Relaxed structures from a DFT study of these cases:
- a 2-atom Cu cluster on fluorinated α-Al2O3(0001), with 15.3 bridging F per nm²
- a single Cu adatom on fluorinated α-Al2O3(0001), with 15.3 bridging F per nm²
- a 3-atom Cu cluster on fluorinated α-Al2O3(0001), with 15.3 bridging F per nm²
- a 4-atom Cu cluster on fluorinated α-Al2O3(0001), with 15.3 bridging F per nm²
- a 5-atom Cu cluster on fluorinated α-Al2O3(0001), with 15.3 bridging F per nm²
- a 6-atom Cu cluster on fluorinated α-Al2O3(0001), with 15.3 bridging F per nm²

They can include metastable forms and reference structures, such as a clean host or a free molecule. Learned potentials proposed many of the starting structures, and made any amorphous part.

A slab (Al42Cu3F42O42, net moment 1 μB), relaxed in r2SCAN+rVV10 with the first 28 atoms held:
129
Lattice="12.5758 0 0 -6.2879 10.891 0 0 0 24.8" pbc="T T F"
F 10.911 0.64 2
F 1.388 1.123 2
F 3.873 1.349 2
F 6.419 2.195 2
F 9.472 2.679 2
F -0.618 2.905 2
F 1.928 3.751 2
F 4.981 4.235 2
F 7.466 4.461 2
F -2.564 5.307 2
F 0.489 5.791 2
F 2.975 6.017 2
F 5.521 6.863 2
F -4.002 7.347 2
F -1.516 7.573 2
F 1.03 8.419 2
F 4.082 8.903 2
F 6.568 9.129 2
F -3.462 9.975 2
F -0.409 10.458 2
F 2.077 10.684 2
Al 5.39 1.037 2.824
Al 0.899 2.593 2.824
Al 8.984 4.149 2.824
Al 4.492 5.705 2.824
Al 0.001 7.261 2.824
Al -4.49 8.817 2.824
Al 3.594 10.373 2.824
Al 6.288 3.63 3.15
Al 2.695 0.518 3.151
Al 10.781 2.075 3.151
Al 1.797 5.187 3.151
Al -2.693 6.743 3.151
Al 5.39 8.3 3.15
Al 0.9 9.853 3.151
O 4.28 0.075 4.065
O 6.778 0.556 4.063
O 9.605 0.924 4.065
O -0.211 1.632 4.065
O 2.287 2.111 4.064
O 5.113 2.48 4.065
O 7.872 3.189 4.067
O 10.37 3.669 4.065
O 0.622 4.035 4.064
O 3.383 4.744 4.064
O 5.88 5.224 4.065
O 8.705 5.591 4.066
O -1.11 6.299 4.064
O 1.389 6.78 4.065
O 4.216 7.147 4.066
O 6.975 7.857 4.064
O -3.103 8.336 4.064
O -0.276 8.703 4.064
O 2.484 9.412 4.065
O 4.982 9.892 4.065
O -4.768 10.259 4.065
Al 0.001 0.001 4.883
Al 8.086 1.554 4.88
Al 3.592 3.111 4.879
Al -0.897 4.668 4.882
Al 7.186 6.226 4.872
Al 2.695 7.781 4.884
Al -1.794 9.333 4.882
Al 5.388 1.032 5.422
Al 0.899 2.593 5.425
Al 8.985 4.149 5.426
Al 4.49 5.708 5.423
Al 0.003 7.261 5.425
Al -4.489 8.821 5.424
Al 3.595 10.372 5.426
O 8.363 0.114 6.241
O 11.189 0.482 6.241
O 1.113 0.961 6.241
O 3.874 1.671 6.243
O 6.697 2.033 6.236
O 9.195 2.518 6.242
O -0.621 3.225 6.24
O 2.208 3.594 6.238
O 4.71 4.076 6.241
O 7.458 4.782 6.25
O -2.286 5.15 6.241
O 0.213 5.628 6.239
O 2.973 6.338 6.24
O 5.802 6.703 6.244
O 8.303 7.185 6.236
O -1.517 7.893 6.24
O 1.309 8.262 6.241
O 3.808 8.741 6.242
O 6.566 9.448 6.241
O -3.182 9.818 6.241
O -0.683 10.295 6.24
Al 6.289 3.614 7.135
Al 2.696 0.518 7.166
Al 10.781 2.075 7.165
Al 1.796 5.188 7.164
Al -2.686 6.742 7.165
Al 5.389 8.302 7.163
Al 0.901 9.853 7.165
Al 0.002 0.001 7.479
Al 8.088 1.555 7.478
Al 3.589 3.111 7.476
Al -0.895 4.666 7.479
Al 7.202 6.24 7.461
Al 2.696 7.778 7.483
Al -1.794 9.336 7.478
F 7.053 0.404 8.306
F 9.601 1.243 8.31
F -0.483 1.471 8.308
F 2.564 1.956 8.308
F 5.114 2.815 8.309
F 7.591 3.034 8.298
F -1.929 3.513 8.307
F 0.622 4.347 8.304
F 3.116 4.587 8.297
F 6.15 5.086 8.329
F 8.702 5.907 8.305
F -1.38 6.137 8.308
F 1.657 6.625 8.302
F 4.218 7.46 8.304
F 6.704 7.692 8.31
F -2.826 8.18 8.306
F -0.279 9.021 8.308
F 2.213 9.252 8.307
F 5.259 9.736 8.308
F -4.77 10.574 8.308
F -2.278 10.806 8.308
Cu 5.432 5.211 10.351
Cu 3.668 5.648 11.717
Cu 5.834 5.179 12.553

A slab (Al42Cu3F42O42, net moment 1 μB), relaxed in r2SCAN+rVV10 with the first 28 atoms held:
129
Lattice="12.5758 0 0 -6.2879 10.891 0 0 0 24.8" pbc="T T F"
F 10.911 0.64 2
F 1.388 1.123 2
F 3.873 1.349 2
F 6.419 2.195 2
F 9.472 2.679 2
F -0.618 2.905 2
F 1.928 3.751 2
F 4.981 4.235 2
F 7.466 4.461 2
F -2.564 5.307 2
F 0.489 5.791 2
F 2.975 6.017 2
F 5.521 6.863 2
F -4.002 7.347 2
F -1.516 7.573 2
F 1.03 8.419 2
F 4.082 8.903 2
F 6.568 9.129 2
F -3.462 9.975 2
F -0.409 10.458 2
F 2.077 10.684 2
Al 5.39 1.037 2.824
Al 0.899 2.593 2.824
Al 8.984 4.149 2.824
Al 4.492 5.705 2.824
Al 0.001 7.261 2.824
Al -4.49 8.817 2.824
Al 3.594 10.373 2.824
Al 2.696 0.519 3.151
Al 10.78 2.075 3.151
Al 6.289 3.631 3.151
Al 1.797 5.186 3.151
Al -2.694 6.742 3.151
Al 5.39 8.298 3.151
Al 0.899 9.854 3.151
O 4.28 0.075 4.065
O 6.779 0.557 4.064
O 9.604 0.924 4.065
O -0.211 1.631 4.065
O 2.287 2.113 4.065
O 5.112 2.479 4.065
O 7.874 3.187 4.064
O 10.372 3.668 4.065
O 0.621 4.035 4.064
O 3.382 4.743 4.064
O 5.88 5.225 4.064
O 8.706 5.592 4.065
O -1.109 6.299 4.065
O 1.389 6.78 4.064
O 4.214 7.147 4.065
O 6.975 7.856 4.064
O -3.103 8.337 4.064
O -0.277 8.703 4.064
O 2.484 9.411 4.065
O 4.982 9.892 4.064
O -4.768 10.259 4.065
Al 0.001 0 4.88
Al 8.085 1.556 4.882
Al 3.595 3.112 4.882
Al -0.897 4.668 4.882
Al 7.187 6.224 4.882
Al 2.696 7.778 4.882
Al -1.795 9.335 4.881
Al 5.391 1.038 5.425
Al 0.901 2.594 5.424
Al 8.982 4.15 5.424
Al 4.492 5.705 5.425
Al 0.001 7.261 5.425
Al -4.49 8.818 5.424
Al 3.593 10.37 5.423
O 8.364 0.113 6.244
O 11.189 0.48 6.241
O 1.11 0.963 6.244
O 3.871 1.669 6.243
O 6.697 2.038 6.241
O 9.196 2.516 6.24
O -0.62 3.224 6.241
O 2.207 3.594 6.241
O 4.706 4.073 6.241
O 7.463 4.781 6.241
O -2.285 5.148 6.243
O 0.214 5.628 6.241
O 2.973 6.337 6.242
O 5.799 6.705 6.242
O 8.297 7.186 6.241
O -1.519 7.894 6.24
O 1.308 8.262 6.242
O 3.807 8.741 6.243
O 6.565 9.448 6.242
O -3.184 9.818 6.242
O -0.684 10.297 6.243
Al 10.78 2.071 7.147
Al 2.696 0.52 7.163
Al 6.288 3.631 7.165
Al 1.798 5.186 7.164
Al -2.695 6.745 7.159
Al 5.39 8.297 7.163
Al 0.899 9.854 7.164
Al 8.084 1.557 7.478
Al 3.594 3.113 7.477
Al -0.895 4.672 7.48
Al 7.187 6.223 7.477
Al 2.695 7.779 7.477
Al -1.796 9.337 7.476
Al -6.286 10.89 7.474
F 7.058 0.4 8.311
F 9.603 1.245 8.311
F -0.49 1.468 8.313
F 2.564 1.957 8.31
F 5.109 2.796 8.309
F 7.602 3.028 8.305
F -1.93 3.505 8.3
F 0.62 4.346 8.305
F 3.11 4.582 8.309
F 6.153 5.071 8.308
F 8.704 5.913 8.308
F -1.378 6.149 8.3
F 1.667 6.623 8.31
F 4.211 7.467 8.31
F 6.701 7.693 8.31
F -2.826 8.182 8.31
F -0.281 9.022 8.31
F 2.21 9.249 8.31
F 5.26 9.737 8.311
F -4.773 10.58 8.312
F -2.282 10.805 8.31
Cu 10.564 3.372 11.018
Cu 8.714 4.625 11.327
Cu -1.637 5.546 11.377

A slab (Al42Cu3F42O42, net moment 1 μB), relaxed in r2SCAN+rVV10 with the first 28 atoms held:
129
Lattice="12.5758 0 0 -6.2879 10.891 0 0 0 24.8" pbc="T T F"
F 10.911 0.64 2
F 1.388 1.123 2
F 3.873 1.349 2
F 6.419 2.195 2
F 9.472 2.679 2
F -0.618 2.905 2
F 1.928 3.751 2
F 4.981 4.235 2
F 7.466 4.461 2
F -2.564 5.307 2
F 0.489 5.791 2
F 2.975 6.017 2
F 5.521 6.863 2
F -4.002 7.347 2
F -1.516 7.573 2
F 1.03 8.419 2
F 4.082 8.903 2
F 6.568 9.129 2
F -3.462 9.975 2
F -0.409 10.458 2
F 2.077 10.684 2
Al 5.39 1.037 2.824
Al 0.899 2.593 2.824
Al 8.984 4.149 2.824
Al 4.492 5.705 2.824
Al 0.001 7.261 2.824
Al -4.49 8.817 2.824
Al 3.594 10.373 2.824
Al 2.695 0.519 3.152
Al 10.78 2.075 3.152
Al 6.29 3.631 3.152
Al 1.797 5.187 3.151
Al -2.695 6.741 3.152
Al 5.39 8.297 3.152
Al 0.901 9.854 3.152
O 4.279 0.076 4.066
O 6.778 0.555 4.066
O 9.605 0.923 4.066
O -0.212 1.632 4.064
O 2.287 2.112 4.066
O 5.113 2.479 4.065
O 7.873 3.187 4.065
O 10.371 3.668 4.065
O 0.621 4.036 4.066
O 3.381 4.744 4.065
O 5.88 5.224 4.065
O 8.706 5.592 4.065
O -1.11 6.3 4.065
O 1.389 6.779 4.065
O 4.215 7.147 4.066
O 6.976 7.856 4.066
O -3.103 8.337 4.068
O -0.275 8.703 4.065
O 2.484 9.411 4.066
O 4.982 9.891 4.065
O -4.766 10.26 4.068
Al 12.574 0 4.879
Al 8.086 1.556 4.883
Al 3.595 3.114 4.878
Al -0.899 4.668 4.882
Al 7.187 6.223 4.883
Al 2.696 7.779 4.883
Al -1.792 9.335 4.877
Al 5.393 1.037 5.424
Al 0.895 2.598 5.424
Al 8.983 4.147 5.427
Al 4.492 5.706 5.427
Al 0.003 7.258 5.424
Al -4.491 8.815 5.428
Al 3.593 10.372 5.428
O 8.361 0.112 6.242
O 11.189 0.481 6.242
O 1.109 0.965 6.236
O 3.87 1.663 6.24
O 6.697 2.037 6.24
O 9.197 2.515 6.241
O -0.623 3.224 6.241
O 2.205 3.591 6.244
O 4.705 4.071 6.238
O 7.463 4.781 6.24
O -2.287 5.148 6.241
O 0.213 5.627 6.241
O 2.972 6.335 6.242
O 5.799 6.707 6.241
O 8.299 7.184 6.242
O -1.522 7.888 6.237
O 1.307 8.26 6.24
O 3.808 8.74 6.242
O 6.567 9.449 6.244
O -0.687 10.294 6.244
O -3.18 9.822 6.253
Al 2.681 0.528 7.134
Al 10.779 2.073 7.164
Al 6.292 3.629 7.162
Al 1.795 5.187 7.165
Al -2.698 6.735 7.164
Al 5.391 8.297 7.165
Al 0.903 9.851 7.16
Al 8.085 1.556 7.484
Al 3.594 3.118 7.477
Al -0.898 4.666 7.481
Al 7.184 6.221 7.482
Al 2.697 7.778 7.482
Al -1.789 9.312 7.468
Al 6.288 10.889 7.481
F 7.047 0.399 8.306
F 9.601 1.238 8.309
F -0.481 1.469 8.309
F 2.578 1.945 8.31
F 5.109 2.786 8.3
F 7.601 3.029 8.306
F -1.928 3.51 8.31
F 0.617 4.352 8.309
F 3.108 4.581 8.311
F 6.151 5.065 8.306
F 8.7 5.906 8.31
F -1.384 6.137 8.307
F 1.663 6.624 8.308
F 4.212 7.464 8.311
F 6.703 7.692 8.309
F -2.829 8.181 8.307
F -0.279 9.017 8.307
F 2.21 9.249 8.308
F 5.263 9.735 8.313
F -4.758 10.581 8.3
F -2.258 10.807 8.328
Cu 4.706 0.47 10.262
Cu 5.678 1.646 11.908
Cu -1.365 10.323 12.255

A slab (Al42Cu3F42O42, net moment 1 μB), relaxed in r2SCAN+rVV10 with the first 28 atoms held:
129
Lattice="12.5758 0 0 -6.2879 10.891 0 0 0 24.8" pbc="T T F"
F 10.911 0.64 2
F 1.388 1.123 2
F 3.873 1.349 2
F 6.419 2.195 2
F 9.472 2.679 2
F -0.618 2.905 2
F 1.928 3.751 2
F 4.981 4.235 2
F 7.466 4.461 2
F -2.564 5.307 2
F 0.489 5.791 2
F 2.975 6.017 2
F 5.521 6.863 2
F -4.002 7.347 2
F -1.516 7.573 2
F 1.03 8.419 2
F 4.082 8.903 2
F 6.568 9.129 2
F -3.462 9.975 2
F -0.409 10.458 2
F 2.077 10.684 2
Al 5.39 1.037 2.824
Al 0.899 2.593 2.824
Al 8.984 4.149 2.824
Al 4.492 5.705 2.824
Al 0.001 7.261 2.824
Al -4.49 8.817 2.824
Al 3.594 10.373 2.824
Al 2.695 0.518 3.152
Al 10.78 2.074 3.152
Al 6.29 3.63 3.151
Al 1.797 5.187 3.15
Al -2.694 6.742 3.151
Al 5.391 8.298 3.151
Al 0.899 9.854 3.151
O 4.28 0.076 4.065
O 6.778 0.557 4.065
O 9.604 0.924 4.064
O -0.21 1.632 4.065
O 2.287 2.114 4.067
O 5.114 2.48 4.064
O 7.874 3.187 4.065
O 10.372 3.668 4.064
O 0.623 4.036 4.067
O 3.381 4.743 4.065
O 5.879 5.223 4.066
O 8.706 5.591 4.064
O -1.11 6.3 4.063
O 1.389 6.78 4.065
O 4.214 7.146 4.065
O 6.976 7.854 4.064
O -3.103 8.336 4.064
O -0.277 8.703 4.065
O 2.483 9.411 4.065
O 4.982 9.892 4.065
O -4.768 10.26 4.064
Al 0.001 0 4.883
Al 8.086 1.556 4.884
Al 3.597 3.112 4.874
Al -0.9 4.668 4.88
Al 7.188 6.223 4.883
Al 2.696 7.781 4.882
Al -1.797 9.335 4.883
Al 5.393 1.034 5.424
Al 0.899 2.592 5.426
Al 8.983 4.148 5.425
Al 4.495 5.705 5.423
Al -0.002 7.266 5.421
Al -4.491 8.815 5.424
Al 3.594 10.373 5.425
O 8.362 0.113 6.241
O 11.189 0.482 6.241
O 1.113 0.962 6.242
O 3.869 1.665 6.237
O 6.697 2.038 6.24
O 9.197 2.517 6.242
O -0.619 3.226 6.243
O 4.702 4.072 6.245
O 7.464 4.78 6.242
O -2.285 5.148 6.241
O 0.208 5.631 6.235
O 2.973 6.331 6.242
O 5.801 6.705 6.238
O 8.298 7.184 6.241
O -1.52 7.892 6.241
O 1.308 8.258 6.244
O 3.806 8.739 6.241
O 6.566 9.449 6.24
O -3.184 9.815 6.241
O -0.685 10.295 6.241
O 2.209 3.597 6.253
Al 1.781 5.194 7.134
Al 2.692 0.512 7.164
Al 10.78 2.073 7.165
Al 6.293 3.629 7.164
Al -2.695 6.741 7.164
Al 5.394 8.298 7.161
Al 0.899 9.854 7.166
Al 8.085 1.555 7.48
Al 3.602 3.09 7.463
Al -0.9 4.666 7.478
Al 7.188 6.224 7.48
Al 2.696 7.784 7.481
Al -1.795 9.334 7.479
Al 6.286 10.889 7.479
F 7.052 0.401 8.308
F 9.601 1.241 8.309
F -0.484 1.47 8.309
F 2.564 1.958 8.307
F 5.11 2.792 8.305
F 7.601 3.028 8.307
F -1.926 3.511 8.311
F 0.628 4.356 8.299
F 3.123 4.577 8.335
F 6.148 5.069 8.303
F 8.703 5.906 8.307
F -1.38 6.137 8.307
F 1.671 6.611 8.303
F 4.216 7.452 8.297
F 6.704 7.696 8.305
F -2.826 8.179 8.308
F -0.28 9.018 8.308
F 2.211 9.251 8.308
F 5.254 9.733 8.305
F -4.774 10.575 8.309
F -2.283 10.805 8.307
Cu 3.765 5.282 10.252
Cu 3.74 6.787 11.928
Cu 5.027 4.799 12.053

A slab (Al42Cu3F42O42, net moment 1 μB), relaxed in r2SCAN+rVV10 with the first 28 atoms held:
129
Lattice="12.5758 0 0 -6.2879 10.891 0 0 0 24.8" pbc="T T F"
F 10.911 0.64 2
F 1.388 1.123 2
F 3.873 1.349 2
F 6.419 2.195 2
F 9.472 2.679 2
F -0.618 2.905 2
F 1.928 3.751 2
F 4.981 4.235 2
F 7.466 4.461 2
F -2.564 5.307 2
F 0.489 5.791 2
F 2.975 6.017 2
F 5.521 6.863 2
F -4.002 7.347 2
F -1.516 7.573 2
F 1.03 8.419 2
F 4.082 8.903 2
F 6.568 9.129 2
F -3.462 9.975 2
F -0.409 10.458 2
F 2.077 10.684 2
Al 5.39 1.037 2.824
Al 0.899 2.593 2.824
Al 8.984 4.149 2.824
Al 4.492 5.705 2.824
Al 0.001 7.261 2.824
Al -4.49 8.817 2.824
Al 3.594 10.373 2.824
Al 2.695 0.519 3.151
Al 10.781 2.075 3.152
Al 6.288 3.629 3.15
Al 1.797 5.187 3.152
Al -2.693 6.743 3.151
Al 5.389 8.3 3.151
Al 0.9 9.853 3.152
O 4.28 0.076 4.066
O 6.778 0.556 4.064
O 9.605 0.924 4.065
O -0.211 1.632 4.065
O 2.287 2.111 4.065
O 5.113 2.48 4.065
O 7.872 3.189 4.068
O 10.37 3.668 4.066
O 0.622 4.035 4.065
O 3.383 4.744 4.065
O 5.88 5.224 4.065
O 8.705 5.591 4.067
O -1.11 6.299 4.065
O 1.389 6.78 4.065
O 4.216 7.147 4.066
O 6.974 7.857 4.064
O -3.103 8.336 4.065
O -0.276 8.703 4.065
O 2.484 9.412 4.066
O 4.982 9.892 4.065
O -4.768 10.259 4.066
Al 0 0.001 4.883
Al 8.086 1.554 4.881
Al 3.592 3.111 4.879
Al -0.897 4.668 4.883
Al 7.185 6.227 4.872
Al 2.695 7.78 4.885
Al -1.794 9.333 4.883
Al 5.388 1.032 5.422
Al 0.898 2.593 5.426
Al 8.984 4.149 5.427
Al 4.491 5.708 5.423
Al 0.003 7.261 5.426
Al -4.489 8.821 5.424
Al 3.594 10.373 5.426
O 8.362 0.115 6.241
O 11.189 0.483 6.241
O 1.113 0.961 6.241
O 3.873 1.67 6.242
O 6.696 2.034 6.235
O 9.195 2.518 6.242
O -0.622 3.224 6.24
O 2.208 3.595 6.238
O 4.71 4.076 6.241
O -2.287 5.15 6.242
O 0.213 5.627 6.239
O 2.973 6.337 6.24
O 5.803 6.705 6.242
O 8.303 7.186 6.236
O -1.518 7.892 6.24
O 1.309 8.263 6.241
O 3.808 8.741 6.241
O 6.566 9.448 6.241
O -3.182 9.818 6.241
O -0.683 10.295 6.24
O 7.458 4.782 6.251
Al 6.289 3.614 7.136
Al 2.696 0.517 7.166
Al 10.781 2.075 7.166
Al 1.796 5.189 7.164
Al -2.686 6.742 7.165
Al 5.389 8.303 7.163
Al 0.901 9.854 7.165
Al 0.001 0.002 7.479
Al 8.087 1.556 7.48
Al 3.588 3.109 7.475
Al -0.895 4.666 7.479
Al 7.202 6.241 7.46
Al 2.695 7.779 7.485
Al -1.794 9.336 7.479
F 7.054 0.404 8.308
F 9.6 1.245 8.312
F -0.484 1.471 8.309
F 2.565 1.956 8.31
F 5.112 2.817 8.31
F 7.589 3.035 8.299
F -1.928 3.513 8.309
F 0.622 4.349 8.305
F 3.116 4.585 8.301
F 6.149 5.088 8.331
F 8.7 5.91 8.308
F -1.381 6.136 8.31
F 1.66 6.623 8.304
F 4.219 7.459 8.301
F 6.703 7.692 8.311
F -2.825 8.18 8.307
F -0.279 9.022 8.309
F 2.212 9.252 8.308
F 5.26 9.736 8.309
F -4.771 10.576 8.309
F -2.28 10.806 8.308
Cu 5.353 5.199 10.308
Cu 3.745 5.932 11.727
Cu 5.656 4.755 12.483

A slab (Al42Cu3F42O42, net moment 1 μB), relaxed in PBEsol with the first 28 atoms held:
129
Lattice="12.5758 0 0 -6.2879 10.891 0 0 0 24.8" pbc="T T F"
F 10.911 0.64 2
F 1.388 1.123 2
F 3.873 1.349 2
F 6.419 2.195 2
F 9.472 2.679 2
F -0.618 2.905 2
F 1.928 3.751 2
F 4.981 4.235 2
F 7.466 4.461 2
F -2.564 5.307 2
F 0.489 5.791 2
F 2.975 6.017 2
F 5.521 6.863 2
F -4.002 7.347 2
F -1.516 7.573 2
F 1.03 8.419 2
F 4.082 8.903 2
F 6.568 9.129 2
F -3.462 9.975 2
F -0.409 10.458 2
F 2.077 10.684 2
Al 5.39 1.037 2.824
Al 0.899 2.593 2.824
Al 8.984 4.149 2.824
Al 4.492 5.705 2.824
Al 0.001 7.261 2.824
Al -4.49 8.817 2.824
Al 3.594 10.373 2.824
Al 2.696 0.519 3.168
Al 10.78 2.075 3.167
Al 6.289 3.631 3.167
Al 1.797 5.186 3.168
Al -2.694 6.742 3.168
Al 5.391 8.298 3.167
Al 0.899 9.854 3.168
O 4.281 0.077 4.079
O 6.778 0.556 4.079
O 9.605 0.923 4.079
O -0.211 1.633 4.08
O 2.285 2.112 4.08
O 5.114 2.479 4.079
O 7.874 3.189 4.079
O 10.37 3.667 4.08
O 0.622 4.035 4.08
O 3.382 4.744 4.078
O 5.879 5.224 4.079
O 8.707 5.591 4.079
O -1.11 6.3 4.08
O 1.387 6.779 4.079
O 4.216 7.147 4.079
O 6.975 7.857 4.079
O -3.104 8.336 4.078
O -0.275 8.702 4.079
O 2.484 9.412 4.08
O 4.981 9.892 4.079
O -4.767 10.258 4.079
Al 0.001 0 4.902
Al 8.085 1.556 4.904
Al 3.594 3.112 4.904
Al -0.898 4.668 4.907
Al 7.187 6.224 4.904
Al 2.696 7.778 4.904
Al -1.795 9.335 4.904
Al 5.391 1.038 5.438
Al 0.9 2.594 5.438
Al 8.982 4.15 5.439
Al 4.492 5.704 5.438
Al 0.001 7.26 5.439
Al -4.49 8.817 5.438
Al 3.593 10.371 5.437
O 8.362 0.113 6.266
O 11.189 0.482 6.264
O 1.111 0.961 6.266
O 3.871 1.669 6.265
O 6.698 2.039 6.264
O 9.197 2.516 6.265
O -0.622 3.225 6.266
O 2.208 3.595 6.264
O 4.706 4.071 6.264
O 7.461 4.781 6.264
O -2.285 5.147 6.27
O 0.215 5.627 6.265
O 2.972 6.337 6.265
O 5.8 6.705 6.265
O 8.299 7.184 6.264
O -1.521 7.894 6.263
O 1.308 8.262 6.265
O 3.808 8.74 6.265
O 6.564 9.448 6.264
O -3.184 9.82 6.264
O -0.684 10.296 6.265
Al 2.696 0.52 7.19
Al 10.78 2.072 7.179
Al 6.288 3.63 7.192
Al 1.799 5.186 7.191
Al -2.695 6.744 7.189
Al 5.39 8.297 7.19
Al 0.899 9.854 7.191
Al 8.083 1.556 7.508
Al 3.594 3.112 7.507
Al -0.895 4.672 7.514
Al 7.187 6.223 7.508
Al 2.695 7.779 7.507
Al -1.796 9.337 7.506
Al -6.285 10.888 7.504
F 5.11 2.794 8.349
F 7.601 3.028 8.347
F 0.624 4.348 8.348
F 3.112 4.585 8.349
F 6.151 5.069 8.347
F 8.705 5.911 8.349
F -1.381 6.148 8.347
F 4.212 7.464 8.35
F 6.701 7.695 8.349
F -2.83 8.183 8.349
F -0.28 9.02 8.35
F 5.257 9.736 8.35
F -2.281 10.808 8.35
F 7.054 0.399 8.352
F 9.603 1.241 8.352
F -0.487 1.467 8.353
F 2.562 1.956 8.35
F -1.926 3.503 8.357
F 1.666 6.622 8.35
F 2.211 9.251 8.35
F -4.771 10.577 8.351
Cu 10.536 3.481 11.249
Cu 8.72 4.702 11.792
Cu -1.62 5.608 11.794

A slab (Al42Cu3F42O42, net moment 1 μB), relaxed in rev-vdW-DF2 with the first 28 atoms held:
129
Lattice="12.5758 0 0 -6.2879 10.891 0 0 0 24.8" pbc="T T F"
F 10.911 0.64 2
F 1.388 1.123 2
F 3.873 1.349 2
F 6.419 2.195 2
F 9.472 2.679 2
F -0.618 2.905 2
F 1.928 3.751 2
F 4.981 4.235 2
F 7.466 4.461 2
F -2.564 5.307 2
F 0.489 5.791 2
F 2.975 6.017 2
F 5.521 6.863 2
F -4.002 7.347 2
F -1.516 7.573 2
F 1.03 8.419 2
F 4.082 8.903 2
F 6.568 9.129 2
F -3.462 9.975 2
F -0.409 10.458 2
F 2.077 10.684 2
Al 5.39 1.037 2.824
Al 0.899 2.593 2.824
Al 8.984 4.149 2.824
Al 4.492 5.705 2.824
Al 0.001 7.261 2.824
Al -4.49 8.817 2.824
Al 3.594 10.373 2.824
Al 2.696 0.519 3.176
Al 10.78 2.075 3.176
Al 6.289 3.63 3.176
Al 1.797 5.186 3.176
Al -2.694 6.742 3.176
Al 5.39 8.298 3.176
Al 0.899 9.854 3.176
O 4.28 0.076 4.09
O 6.779 0.556 4.089
O 9.605 0.924 4.09
O -0.212 1.632 4.09
O 2.287 2.112 4.09
O 5.113 2.48 4.09
O 7.873 3.188 4.089
O 10.371 3.667 4.09
O 0.622 4.036 4.089
O 3.382 4.742 4.089
O 5.881 5.224 4.089
O 8.706 5.592 4.089
O -1.11 6.299 4.09
O 1.389 6.78 4.089
O 4.215 7.148 4.09
O 6.974 7.856 4.089
O -3.102 8.336 4.089
O -0.276 8.704 4.089
O 2.483 9.411 4.09
O 4.982 9.891 4.089
O -4.768 10.26 4.089
Al 0.001 0 4.917
Al 8.085 1.556 4.919
Al 3.595 3.112 4.92
Al -0.897 4.668 4.918
Al 7.187 6.225 4.919
Al 2.696 7.778 4.919
Al -1.795 9.335 4.919
Al 5.391 1.037 5.457
Al 0.901 2.594 5.456
Al 8.982 4.151 5.456
Al 4.493 5.704 5.457
Al 0.001 7.261 5.457
Al -4.49 8.818 5.456
Al 3.593 10.37 5.455
O 8.362 0.112 6.289
O 11.188 0.483 6.286
O 1.112 0.962 6.289
O 3.871 1.668 6.289
O 6.697 2.04 6.286
O 9.198 2.516 6.285
O -0.621 3.223 6.286
O 2.207 3.596 6.286
O 4.707 4.072 6.287
O 7.46 4.779 6.285
O -2.285 5.15 6.287
O 0.217 5.627 6.285
O 2.972 6.336 6.288
O 5.799 6.706 6.288
O 8.299 7.186 6.286
O -1.521 7.893 6.285
O 1.308 8.264 6.287
O 3.809 8.74 6.288
O 6.563 9.447 6.287
O -3.184 9.82 6.287
O -0.683 10.296 6.288
Al 2.696 0.52 7.216
Al 10.78 2.072 7.201
Al 6.289 3.631 7.218
Al 1.799 5.186 7.216
Al -2.695 6.744 7.212
Al 5.39 8.296 7.215
Al 0.899 9.854 7.217
Al 8.084 1.556 7.538
Al 3.594 3.113 7.539
Al -0.895 4.672 7.539
Al 7.188 6.222 7.538
Al 2.695 7.779 7.538
Al -1.796 9.336 7.537
Al -6.286 10.889 7.535
F 7.043 0.404 8.382
F 9.606 1.228 8.38
F -0.476 1.479 8.381
F 2.55 1.961 8.38
F 5.113 2.78 8.379
F 7.612 3.037 8.376
F -1.944 3.512 8.373
F 0.623 4.333 8.375
F 3.121 4.593 8.379
F 6.137 5.075 8.376
F 8.709 5.898 8.377
F -1.368 6.157 8.371
F 1.653 6.627 8.381
F 4.214 7.451 8.379
F 6.712 7.703 8.38
F -2.842 8.186 8.379
F -0.278 9.007 8.38
F 2.222 9.26 8.38
F 5.245 9.741 8.38
F -4.769 10.565 8.382
F -2.271 10.816 8.38
Cu 10.507 3.426 11.276
Cu 8.644 4.68 11.706
Cu -1.649 5.603 11.75
